Relaxed structures from a DFT study of As substituting for Si at the coincidence interface of C54 TiSi2(001) with Ta-terminated WC-type TaN(0001)

They can include metastable forms and reference structures, such as a clean host or a free molecule. Learned potentials proposed many of the starting structures, and made any amorphous part.

A periodic cell (AsN57Si83Ta76Ti42), relaxed in r2SCAN with the first 59 atoms held:
259
Lattice="11.873 4.1324 0 2.3153 12.3972 0 0.4343 0.3208 24.1686" pbc="T T T"
Si 9.677 5.184 0.043
Si 1.862 6.778 0.019
Si 11.534 9.243 0.044
Si 6.886 9.517 0.03
Si 9.254 13.651 0
Si 4.654 2.365 0.056
Si 4.646 5.151 0.074
Si 6.914 6.719 0.055
Si 11.966 6.687 0.053
Ti 7.105 4.066 0.214
Ti 4.449 7.797 0.209
Si 2.211 9.549 0.192
Ti 6.93 12.13 0.25
Si 11.642 14.684 0.176
Ti 2.358 3.856 0.275
Ti 9.185 8.05 0.252
Ti 11.47 12.011 0.262
Ti 2.332 12.211 0.251
Si 2.337 1.17 0.476
Si 9.191 10.695 0.472
N 4.454 2.196 20.539
N 1.575 2.393 20.547
N 8.96 4.377 20.502
N 6.085 4.59 20.497
N 3.201 4.788 20.518
N 10.556 6.762 20.51
N 7.686 6.989 20.485
N 4.837 7.207 20.481
N 1.982 7.398 20.511
N 12.201 9.172 20.499
N 9.325 9.377 20.541
N 6.466 9.595 20.469
N 3.54 9.807 20.475
N 8.063 11.978 20.526
N 5.159 12.203 20.525
N 12.563 14.166 20.527
N 9.671 14.342 20.477
N 14.159 16.542 20.509
N 10.945 11.767 20.552
Ta 7.452 3.585 21.884
Ta 4.952 8.907 21.865
Ta 6.556 11.261 21.943
Ta 8.157 13.649 21.947
Ta 4.6 3.892 22.011
Ta 1.677 4.059 21.974
Ta 11.893 5.793 21.985
Ta 8.993 6.063 21.969
Ta 6.201 6.26 21.992
Ta 3.402 6.442 21.974
Ta 10.73 8.451 21.969
Ta 7.803 8.623 21.984
Ta 2.095 9.028 22.011
Ta 12.369 10.837 21.98
Ta 3.634 11.432 21.972
Ta 11.091 13.462 21.982
Ta 12.641 15.888 22.016
Ta 2.965 1.464 22.104
Ta 9.436 11.041 22.095
Si 5.025 10.939 24.163
Ti 3.36 5.927 2.218
Ti 8.183 5.932 2.209
Si 8.25 3.19 2.304
Si 5.748 4.527 2.288
Si 10.542 4.513 2.311
Si 0.974 4.558 2.295
Si 5.794 7.33 2.286
Si 10.566 7.309 2.266
Si 3.292 8.664 2.298
Ti 5.722 10.057 2.283
Si 12.857 11.48 2.323
Ti 8.131 14.205 2.311
Ti 1.026 1.832 2.394
Si 3.486 3.163 2.385
Si 8.053 8.707 2.358
Ti 10.511 10.035 2.393
Si 3.422 11.453 2.374
Si 8.099 11.478 2.422
Si 5.763 12.793 2.425
Si 10.434 12.805 2.402
Ti 12.866 14.197 2.372
Si 8.118 4.555 4.433
Ti 5.769 5.925 4.445
Ti 10.538 5.933 4.434
Si 3.42 7.297 4.43
Si 8.188 7.305 4.419
Si 5.699 8.649 4.424
Si 1.027 0.397 4.46
Ti 3.419 1.808 4.521
Si 1.072 3.226 4.506
Si 5.836 3.212 4.476
Si 3.358 4.557 4.459
Si 10.478 8.634 4.489
Ti 3.361 10.038 4.462
Ti 8.115 10.053 4.494
Ti 12.881 10.059 4.466
Si 5.764 11.418 4.476
Si 10.509 11.453 4.491
Si 8.079 12.837 4.505
Si 12.838 12.806 4.479
Ti 10.483 14.227 4.482
Si 12.883 15.591 4.482
Si 11.771 5.247 6.534
Ti 6.936 7.982 6.542
Si 2.182 2.484 6.641
Si 6.936 2.493 6.639
Ti 4.585 3.864 6.624
Ti 9.353 3.874 6.614
Si 2.237 5.237 6.636
Si 6.996 5.24 6.611
Si 4.518 6.58 6.594
Si 9.26 6.563 6.558
Ti 2.189 7.968 6.586
Ti 11.697 7.998 6.645
Si 4.592 9.347 6.562
Si 9.348 9.379 6.593
Si 2.155 10.729 6.582
Si 6.908 10.769 6.584
Si 11.659 10.751 6.582
Ti 4.557 12.134 6.572
Ti 9.308 12.152 6.607
Si 6.976 13.538 6.639
Si 11.707 13.521 6.584
Si 6.904 9.399 8.632
Si 4.58 10.705 8.644
Si 2.377 1.063 8.718
Si 6.863 6.634 8.682
Ti 9.345 7.952 8.687
Si 2.238 9.389 8.678
Si 9.245 10.732 8.685
Ti 11.689 12.14 8.701
Si 11.672 14.846 8.748
Ti 14.034 16.302 8.674
Si 4.579 2.472 8.795
Ti 6.983 3.864 8.849
Si 9.328 5.196 8.806
Si 4.616 5.271 8.769
Si 2.119 6.611 8.763
As 11.673 6.637 8.81
Ti 4.537 7.986 8.765
Si 11.681 9.497 8.758
Ti 6.959 12.128 8.781
Si 9.385 13.523 8.775
Ti 2.17 3.863 8.861
Si 7.983 8.63 10.578
Si 3.467 11.484 10.593
Ti 1.181 1.759 10.796
Ti 7.976 5.969 10.808
Ti 10.277 9.944 10.826
Ti 5.753 10.055 10.821
Ti 13.024 14.281 10.812
Ti 3.275 5.732 10.855
Si 12.916 11.632 10.893
Si 10.454 12.619 10.892
Ti 8.247 14.396 10.865
Si 3.453 3.081 11.003
Si 8.491 3.105 11.025
Si 5.72 4.641 11.011
Si 10.76 4.634 11.039
Si 5.688 7.439 11.029
Si 5.786 12.681 11.033
Si 10.171 7.26 11.104
Si 3.414 8.573 11.064
Si 12.57 8.942 11.086
Si 8.072 11.577 11.088
Ta 7.83 8.647 13.135
Ta 3.664 11.47 13.136
Ta 2.98 1.501 13.24
Ta 6.183 6.229 13.248
Ta 12.35 10.775 13.245
Ta 11.023 13.495 13.222
Ta 7.371 3.666 13.268
Ta 4.58 3.866 13.251
Ta 1.779 4.046 13.273
Ta 11.933 5.797 13.271
Ta 9.106 6.054 13.274
Ta 10.761 8.453 13.276
Ta 4.941 8.868 13.29
Ta 2.017 9.038 13.261
Ta 9.474 11.077 13.268
Ta 6.539 11.255 13.3
Ta 12.59 15.796 13.257
Ta 3.331 6.51 13.375
Ta 8.145 13.59 13.363
N 1.584 2.396 14.733
N 8.939 4.368 14.727
N 10.583 6.78 14.744
N 7.709 6.986 14.693
N 12.243 9.139 14.743
N 9.33 9.377 14.693
N 6.45 9.585 14.709
N 3.544 9.813 14.708
N 10.948 11.773 14.721
N 5.153 12.203 14.707
N 12.544 14.148 14.728
N 9.657 14.379 14.737
N 14.146 16.532 14.695
N 4.464 2.195 14.751
N 6.065 4.594 14.75
N 3.216 4.811 14.763
N 4.848 7.202 14.761
N 1.924 7.415 14.766
N 8.056 11.95 14.77
Ta 7.828 8.648 16.141
Ta 3.664 11.474 16.142
Ta 2.965 1.463 16.175
Ta 7.464 3.643 16.168
Ta 4.582 3.857 16.184
Ta 1.71 4.07 16.182
Ta 11.959 5.815 16.167
Ta 9.082 6.04 16.163
Ta 6.209 6.261 16.168
Ta 3.326 6.472 16.192
Ta 10.705 8.429 16.171
Ta 4.942 8.869 16.162
Ta 2.055 9.085 16.17
Ta 12.317 10.822 16.177
Ta 9.439 11.033 16.175
Ta 6.552 11.253 16.171
Ta 11.048 13.427 16.167
Ta 8.164 13.643 16.189
Ta 12.656 15.823 16.161
N 4.462 2.189 17.635
N 1.587 2.404 17.632
N 8.966 4.369 17.613
N 6.084 4.585 17.62
N 3.205 4.798 17.634
N 10.582 6.762 17.62
N 7.706 6.985 17.61
N 4.827 7.199 17.617
N 1.942 7.415 17.629
N 12.202 9.153 17.627
N 9.322 9.374 17.619
N 6.445 9.59 17.607
N 3.553 9.813 17.606
N 10.936 11.761 17.627
N 8.056 11.975 17.629
N 5.164 12.201 17.619
N 12.548 14.156 17.62
N 9.668 14.368 17.622
N 14.159 16.546 17.613
Ta 4.942 8.868 19.046
Ta 2.963 1.466 19.098
Ta 7.467 3.639 19.058
Ta 4.583 3.855 19.083
Ta 1.703 4.073 19.084
Ta 11.955 5.818 19.077
Ta 9.082 6.038 19.065
Ta 6.202 6.253 19.06
Ta 3.327 6.465 19.075
Ta 10.699 8.432 19.076
Ta 7.826 8.654 19.058
Ta 2.059 9.083 19.072
Ta 12.321 10.821 19.08
Ta 9.443 11.038 19.096
Ta 6.555 11.259 19.067
Ta 3.668 11.477 19.062
Ta 11.054 13.424 19.075
Ta 8.167 13.642 19.076
Ta 12.662 15.821 19.072

A periodic cell (AsN57Si83Ta76Ti42), relaxed in r2SCAN with the first 59 atoms held:
259
Lattice="11.873 4.1324 0 2.3153 12.3972 0 0.4343 0.3208 24.1686" pbc="T T T"
Si 9.677 5.184 0.043
Si 1.862 6.778 0.019
Si 11.534 9.243 0.044
Si 6.886 9.517 0.03
Si 9.254 13.651 0
Si 4.654 2.365 0.056
Si 4.646 5.151 0.074
Si 6.914 6.719 0.055
Si 11.966 6.687 0.053
Ti 7.105 4.066 0.214
Ti 4.449 7.797 0.209
Si 2.211 9.549 0.192
Ti 6.93 12.13 0.25
Si 11.642 14.684 0.176
Ti 2.358 3.856 0.275
Ti 9.185 8.05 0.252
Ti 11.47 12.011 0.262
Ti 2.332 12.211 0.251
Si 2.337 1.17 0.476
Si 9.191 10.695 0.472
N 4.454 2.196 20.539
N 1.575 2.393 20.547
N 8.96 4.377 20.502
N 6.085 4.59 20.497
N 3.201 4.788 20.518
N 10.556 6.762 20.51
N 7.686 6.989 20.485
N 4.837 7.207 20.481
N 1.982 7.398 20.511
N 12.201 9.172 20.499
N 9.325 9.377 20.541
N 6.466 9.595 20.469
N 3.54 9.807 20.475
N 8.063 11.978 20.526
N 5.159 12.203 20.525
N 12.563 14.166 20.527
N 9.671 14.342 20.477
N 14.159 16.542 20.509
N 10.945 11.767 20.552
Ta 7.452 3.585 21.884
Ta 4.952 8.907 21.865
Ta 6.556 11.261 21.943
Ta 8.157 13.649 21.947
Ta 4.6 3.892 22.011
Ta 1.677 4.059 21.974
Ta 11.893 5.793 21.985
Ta 8.993 6.063 21.969
Ta 6.201 6.26 21.992
Ta 3.402 6.442 21.974
Ta 10.73 8.451 21.969
Ta 7.803 8.623 21.984
Ta 2.095 9.028 22.011
Ta 12.369 10.837 21.98
Ta 3.634 11.432 21.972
Ta 11.091 13.462 21.982
Ta 12.641 15.888 22.016
Ta 2.965 1.464 22.104
Ta 9.436 11.041 22.095
Si 5.025 10.939 24.163
Ti 3.358 5.924 2.216
Ti 8.18 5.928 2.208
Si 8.245 3.184 2.306
Si 5.746 4.525 2.285
Si 10.538 4.507 2.309
Si 0.973 4.556 2.294
Si 5.793 7.328 2.285
Si 10.563 7.303 2.264
Si 3.291 8.662 2.297
Ti 5.721 10.053 2.284
Si 12.856 11.475 2.322
Ti 8.128 14.198 2.309
Ti 1.024 1.825 2.395
Si 3.484 3.157 2.382
Si 8.052 8.702 2.359
Ti 10.509 10.035 2.394
Si 3.42 11.455 2.379
Si 8.098 11.476 2.424
Si 5.759 12.788 2.426
Si 10.43 12.8 2.408
Ti 12.863 14.193 2.372
Si 8.115 4.551 4.433
Ti 5.766 5.921 4.443
Ti 10.536 5.924 4.431
Si 3.417 7.293 4.428
Si 8.186 7.296 4.417
Si 5.696 8.645 4.425
Si 1.008 0.402 4.479
Ti 3.413 1.804 4.521
Si 1.065 3.219 4.502
Si 5.822 3.212 4.457
Si 3.355 4.554 4.451
Si 10.479 8.627 4.479
Ti 3.36 10.034 4.461
Ti 8.109 10.049 4.494
Ti 12.874 10.056 4.468
Si 5.76 11.414 4.477
Si 10.509 11.447 4.505
Si 8.075 12.831 4.513
Si 12.836 12.796 4.479
Ti 10.481 14.22 4.491
Si 12.881 15.586 4.48
Ti 6.937 7.979 6.541
Si 2.162 2.487 6.644
Si 6.914 2.524 6.606
Ti 4.582 3.86 6.613
Ti 9.344 3.859 6.608
Si 2.235 5.221 6.622
Si 6.997 5.246 6.608
Si 11.749 5.281 6.578
Si 4.516 6.576 6.591
Si 9.286 6.559 6.559
Ti 2.191 7.959 6.584
Ti 11.69 7.991 6.628
Si 4.591 9.344 6.562
Si 9.35 9.357 6.573
Si 2.156 10.731 6.577
Si 11.661 10.732 6.611
Si 6.905 10.767 6.59
Ti 4.554 12.128 6.575
Ti 9.307 12.15 6.631
Si 6.961 13.543 6.635
Si 11.735 13.513 6.585
Si 6.9 9.387 8.638
Si 4.58 10.703 8.646
Si 2.292 1.077 8.708
Si 2.12 6.57 8.741
Si 6.871 6.63 8.68
Ti 9.335 7.942 8.673
Si 2.249 9.383 8.676
Si 9.235 10.634 8.678
Ti 11.691 12.127 8.728
Si 11.728 14.871 8.745
Ti 14.049 16.28 8.674
Si 4.496 2.498 8.797
Ti 7.004 3.864 8.842
Si 9.399 5.237 8.781
Si 4.627 5.266 8.759
Si 11.671 6.601 8.787
Ti 4.539 7.977 8.762
Si 11.687 9.4 8.767
Ti 6.971 12.135 8.785
As 9.402 13.51 8.813
Ti 2.172 3.856 8.86
Si 7.992 8.601 10.584
Si 3.468 11.467 10.601
Ti 1.174 1.769 10.812
Ti 3.312 5.738 10.848
Ti 8.001 5.978 10.8
Ti 10.259 9.875 10.824
Ti 5.757 10.051 10.822
Ti 13 14.239 10.817
Ti 8.207 14.391 10.84
Si 13.079 11.571 10.874
Si 3.438 3.096 11.012
Si 8.538 3.208 11.031
Si 5.747 4.631 11.005
Si 10.799 4.602 11.019
Si 10.364 7.147 11.032
Si 5.71 7.441 11.022
Si 5.782 12.679 11.029
Si 3.442 8.583 11.075
Si 12.567 8.832 11.056
Si 8.08 11.562 11.101
Si 10.681 12.408 11.057
Ta 7.826 8.651 13.137
Ta 3.671 11.47 13.142
Ta 2.988 1.501 13.237
Ta 4.586 3.867 13.247
Ta 6.184 6.226 13.242
Ta 12.336 10.789 13.218
Ta 7.38 3.666 13.268
Ta 1.785 4.046 13.273
Ta 11.936 5.797 13.275
Ta 9.112 6.053 13.264
Ta 10.756 8.437 13.262
Ta 4.945 8.866 13.291
Ta 2.024 9.052 13.275
Ta 9.48 11.069 13.27
Ta 6.543 11.257 13.303
Ta 11.031 13.518 13.263
Ta 12.607 15.8 13.264
Ta 3.32 6.517 13.367
Ta 8.16 13.592 13.357
N 4.469 2.196 14.747
N 1.586 2.397 14.731
N 8.943 4.37 14.728
N 6.067 4.596 14.747
N 10.585 6.779 14.743
N 7.711 6.985 14.688
N 12.239 9.142 14.728
N 9.332 9.376 14.689
N 6.451 9.588 14.713
N 3.549 9.815 14.713
N 10.948 11.777 14.724
N 5.157 12.204 14.709
N 12.55 14.155 14.743
N 14.152 16.534 14.702
N 3.217 4.815 14.758
N 4.847 7.2 14.756
N 1.92 7.418 14.762
N 8.058 11.952 14.769
N 9.654 14.384 14.751
Ta 7.83 8.648 16.14
Ta 3.667 11.476 16.146
Ta 2.966 1.465 16.174
Ta 7.465 3.646 16.17
Ta 4.583 3.859 16.182
Ta 1.709 4.073 16.177
Ta 11.962 5.817 16.168
Ta 9.083 6.042 16.16
Ta 6.209 6.262 16.165
Ta 3.325 6.474 16.188
Ta 10.706 8.431 16.166
Ta 4.943 8.869 16.163
Ta 2.056 9.085 16.174
Ta 12.317 10.822 16.171
Ta 9.44 11.034 16.175
Ta 6.554 11.253 16.172
Ta 11.048 13.43 16.177
Ta 8.165 13.645 16.19
Ta 12.658 15.826 16.167
N 4.462 2.19 17.635
N 1.588 2.406 17.631
N 8.967 4.371 17.614
N 6.084 4.587 17.619
N 3.205 4.8 17.631
N 10.582 6.764 17.619
N 7.706 6.985 17.609
N 4.828 7.199 17.615
N 1.942 7.415 17.628
N 12.202 9.154 17.624
N 9.323 9.374 17.618
N 6.446 9.591 17.607
N 3.555 9.814 17.608
N 10.937 11.761 17.627
N 8.057 11.976 17.629
N 5.165 12.202 17.62
N 12.55 14.157 17.624
N 9.668 14.37 17.625
N 14.161 16.548 17.615
Ta 4.943 8.868 19.046
Ta 2.964 1.466 19.098
Ta 7.467 3.64 19.058
Ta 4.583 3.856 19.081
Ta 1.703 4.074 19.082
Ta 11.956 5.819 19.077
Ta 9.082 6.039 19.065
Ta 6.202 6.254 19.059
Ta 3.328 6.466 19.074
Ta 10.699 8.433 19.074
Ta 7.826 8.654 19.058
Ta 2.059 9.083 19.073
Ta 12.321 10.821 19.079
Ta 9.443 11.038 19.096
Ta 6.556 11.26 19.067
Ta 3.669 11.478 19.063
Ta 11.054 13.424 19.078
Ta 8.167 13.643 19.077
Ta 12.662 15.822 19.074

A periodic cell (AsN57Si83Ta76Ti42), relaxed in r2SCAN with the first 59 atoms held:
259
Lattice="11.873 4.1324 0 2.3153 12.3972 0 0.4343 0.3208 24.1686" pbc="T T T"
Si 9.677 5.184 0.043
Si 1.862 6.778 0.019
Si 11.534 9.243 0.044
Si 6.886 9.517 0.03
Si 9.254 13.651 0
Si 4.654 2.365 0.056
Si 4.646 5.151 0.074
Si 6.914 6.719 0.055
Si 11.966 6.687 0.053
Ti 7.105 4.066 0.214
Ti 4.449 7.797 0.209
Si 2.211 9.549 0.192
Ti 6.93 12.13 0.25
Si 11.642 14.684 0.176
Ti 2.358 3.856 0.275
Ti 9.185 8.05 0.252
Ti 11.47 12.011 0.262
Ti 2.332 12.211 0.251
Si 2.337 1.17 0.476
Si 9.191 10.695 0.472
N 4.454 2.196 20.539
N 1.575 2.393 20.547
N 8.96 4.377 20.502
N 6.085 4.59 20.497
N 3.201 4.788 20.518
N 10.556 6.762 20.51
N 7.686 6.989 20.485
N 4.837 7.207 20.481
N 1.982 7.398 20.511
N 12.201 9.172 20.499
N 9.325 9.377 20.541
N 6.466 9.595 20.469
N 3.54 9.807 20.475
N 8.063 11.978 20.526
N 5.159 12.203 20.525
N 12.563 14.166 20.527
N 9.671 14.342 20.477
N 14.159 16.542 20.509
N 10.945 11.767 20.552
Ta 7.452 3.585 21.884
Ta 4.952 8.907 21.865
Ta 6.556 11.261 21.943
Ta 8.157 13.649 21.947
Ta 4.6 3.892 22.011
Ta 1.677 4.059 21.974
Ta 11.893 5.793 21.985
Ta 8.993 6.063 21.969
Ta 6.201 6.26 21.992
Ta 3.402 6.442 21.974
Ta 10.73 8.451 21.969
Ta 7.803 8.623 21.984
Ta 2.095 9.028 22.011
Ta 12.369 10.837 21.98
Ta 3.634 11.432 21.972
Ta 11.091 13.462 21.982
Ta 12.641 15.888 22.016
Ta 2.965 1.464 22.104
Ta 9.436 11.041 22.095
Si 5.025 10.939 24.163
Ti 3.357 5.925 2.218
Ti 8.18 5.931 2.208
Si 8.246 3.189 2.301
Si 5.745 4.526 2.289
Si 10.539 4.516 2.306
Si 0.972 4.556 2.294
Si 5.793 7.326 2.285
Si 10.563 7.307 2.267
Si 3.289 8.661 2.297
Ti 5.719 10.054 2.285
Si 12.854 11.477 2.323
Ti 8.128 14.203 2.311
Ti 1.024 1.826 2.396
Si 3.483 3.158 2.385
Si 8.05 8.702 2.359
Ti 10.508 10.033 2.392
Si 3.417 11.457 2.382
Si 8.096 11.476 2.422
Si 5.758 12.79 2.427
Si 10.429 12.799 2.402
Ti 12.862 14.192 2.367
Si 8.11 4.556 4.432
Ti 5.762 5.922 4.449
Ti 10.533 5.929 4.435
Si 3.417 7.293 4.429
Si 8.184 7.299 4.422
Si 5.697 8.641 4.424
Si 1.003 0.403 4.483
Ti 3.41 1.805 4.523
Si 1.063 3.223 4.502
Si 5.826 3.21 4.476
Si 3.356 4.552 4.455
Si 10.47 8.632 4.485
Ti 3.357 10.034 4.461
Ti 8.107 10.052 4.493
Ti 12.874 10.058 4.466
Si 5.757 11.417 4.479
Si 10.505 11.448 4.494
Si 8.071 12.836 4.506
Si 12.826 12.804 4.479
Ti 10.471 14.225 4.478
Si 12.854 15.598 4.453
Ti 6.936 7.98 6.547
Si 2.139 10.795 6.522
Si 2.16 2.49 6.645
Si 6.922 2.491 6.639
Ti 4.578 3.86 6.624
Ti 9.346 3.867 6.603
Si 2.235 5.215 6.621
Si 6.994 5.237 6.611
Si 11.754 5.303 6.589
Si 4.511 6.579 6.604
Si 9.281 6.566 6.565
Ti 2.178 7.953 6.587
Ti 11.685 7.994 6.63
Si 4.62 9.357 6.553
Si 9.341 9.379 6.587
Si 11.652 10.728 6.595
Si 6.903 10.762 6.593
Ti 4.551 12.13 6.581
Ti 9.298 12.147 6.608
Si 6.963 13.535 6.641
Si 11.676 13.519 6.573
As 2.24 9.379 8.644
Si 2.307 1.094 8.712
Si 6.87 6.628 8.685
Ti 9.33 7.957 8.677
Si 6.921 9.39 8.65
Si 4.617 10.729 8.657
Si 9.25 10.725 8.685
Ti 11.7 12.135 8.698
Ti 14.031 16.272 8.672
Si 4.572 2.463 8.797
Si 9.385 5.236 8.784
Si 4.625 5.264 8.773
Si 2.09 6.516 8.762
Si 11.663 6.614 8.795
Ti 4.523 7.994 8.775
Si 11.666 9.409 8.762
Ti 6.956 12.131 8.783
Si 9.373 13.512 8.772
Si 11.6 14.873 8.757
Ti 2.178 3.849 8.86
Ti 6.995 3.87 8.855
Si 8.023 8.624 10.6
Si 3.491 11.537 10.609
Ti 1.176 1.79 10.813
Ti 8.006 5.978 10.804
Ti 10.288 9.937 10.825
Ti 5.743 10.053 10.829
Ti 13.036 14.266 10.78
Ti 3.279 5.709 10.86
Si 12.911 11.595 10.893
Si 10.464 12.61 10.892
Ti 8.252 14.39 10.866
Si 3.467 3.071 11.005
Si 8.509 3.118 11.037
Si 5.738 4.642 11.015
Si 10.785 4.62 11.016
Si 10.35 7.173 11.03
Si 5.756 7.45 11.024
Si 5.785 12.688 11.032
Si 3.446 8.449 11.134
Si 12.553 8.83 11.061
Si 8.074 11.573 11.085
Ta 7.824 8.651 13.146
Ta 3.672 11.474 13.144
Ta 2.986 1.502 13.244
Ta 6.19 6.228 13.25
Ta 12.35 10.765 13.237
Ta 11.027 13.496 13.219
Ta 7.379 3.668 13.267
Ta 4.586 3.869 13.252
Ta 1.785 4.047 13.276
Ta 11.937 5.799 13.276
Ta 9.117 6.057 13.266
Ta 10.753 8.443 13.267
Ta 4.948 8.87 13.302
Ta 2.02 9.046 13.26
Ta 9.476 11.071 13.267
Ta 6.543 11.259 13.302
Ta 12.599 15.796 13.252
Ta 3.334 6.514 13.371
Ta 8.151 13.591 13.365
N 1.587 2.396 14.735
N 8.944 4.369 14.725
N 10.587 6.779 14.745
N 7.713 6.985 14.692
N 12.24 9.136 14.738
N 9.332 9.377 14.693
N 6.453 9.589 14.717
N 3.547 9.813 14.712
N 10.95 11.773 14.716
N 5.158 12.204 14.712
N 12.547 14.15 14.726
N 9.662 14.38 14.737
N 14.149 16.532 14.697
N 4.469 2.197 14.753
N 6.069 4.594 14.751
N 3.22 4.812 14.763
N 4.85 7.201 14.763
N 1.926 7.416 14.761
N 8.058 11.951 14.77
Ta 7.831 8.648 16.143
Ta 3.666 11.475 16.145
Ta 2.967 1.464 16.177
Ta 7.468 3.644 16.167
Ta 4.584 3.858 16.185
Ta 1.711 4.071 16.181
Ta 11.961 5.815 16.168
Ta 9.085 6.04 16.161
Ta 6.211 6.261 16.168
Ta 3.327 6.473 16.191
Ta 10.707 8.429 16.169
Ta 4.943 8.869 16.166
Ta 2.056 9.085 16.169
Ta 12.319 10.821 16.173
Ta 9.442 11.033 16.175
Ta 6.555 11.254 16.174
Ta 11.05 13.427 16.166
Ta 8.167 13.644 16.19
Ta 12.658 15.824 16.16
N 4.464 2.189 17.636
N 1.588 2.404 17.633
N 8.968 4.369 17.613
N 6.086 4.586 17.62
N 3.206 4.799 17.634
N 10.583 6.762 17.62
N 7.707 6.985 17.611
N 4.828 7.199 17.617
N 1.943 7.415 17.627
N 12.203 9.153 17.626
N 9.324 9.374 17.619
N 6.447 9.591 17.609
N 3.554 9.813 17.608
N 10.938 11.761 17.625
N 8.059 11.975 17.629
N 5.165 12.201 17.621
N 12.549 14.156 17.619
N 9.671 14.368 17.622
N 14.16 16.546 17.614
Ta 4.943 8.868 19.047
Ta 2.964 1.466 19.099
Ta 7.468 3.639 19.057
Ta 4.584 3.855 19.083
Ta 1.704 4.074 19.084
Ta 11.956 5.818 19.078
Ta 9.082 6.038 19.065
Ta 6.203 6.253 19.061
Ta 3.328 6.465 19.075
Ta 10.7 8.432 19.075
Ta 7.827 8.654 19.059
Ta 2.059 9.083 19.072
Ta 12.321 10.821 19.079
Ta 9.444 11.038 19.096
Ta 6.556 11.26 19.068
Ta 3.669 11.477 19.063
Ta 11.055 13.424 19.075
Ta 8.168 13.642 19.076
Ta 12.662 15.821 19.072
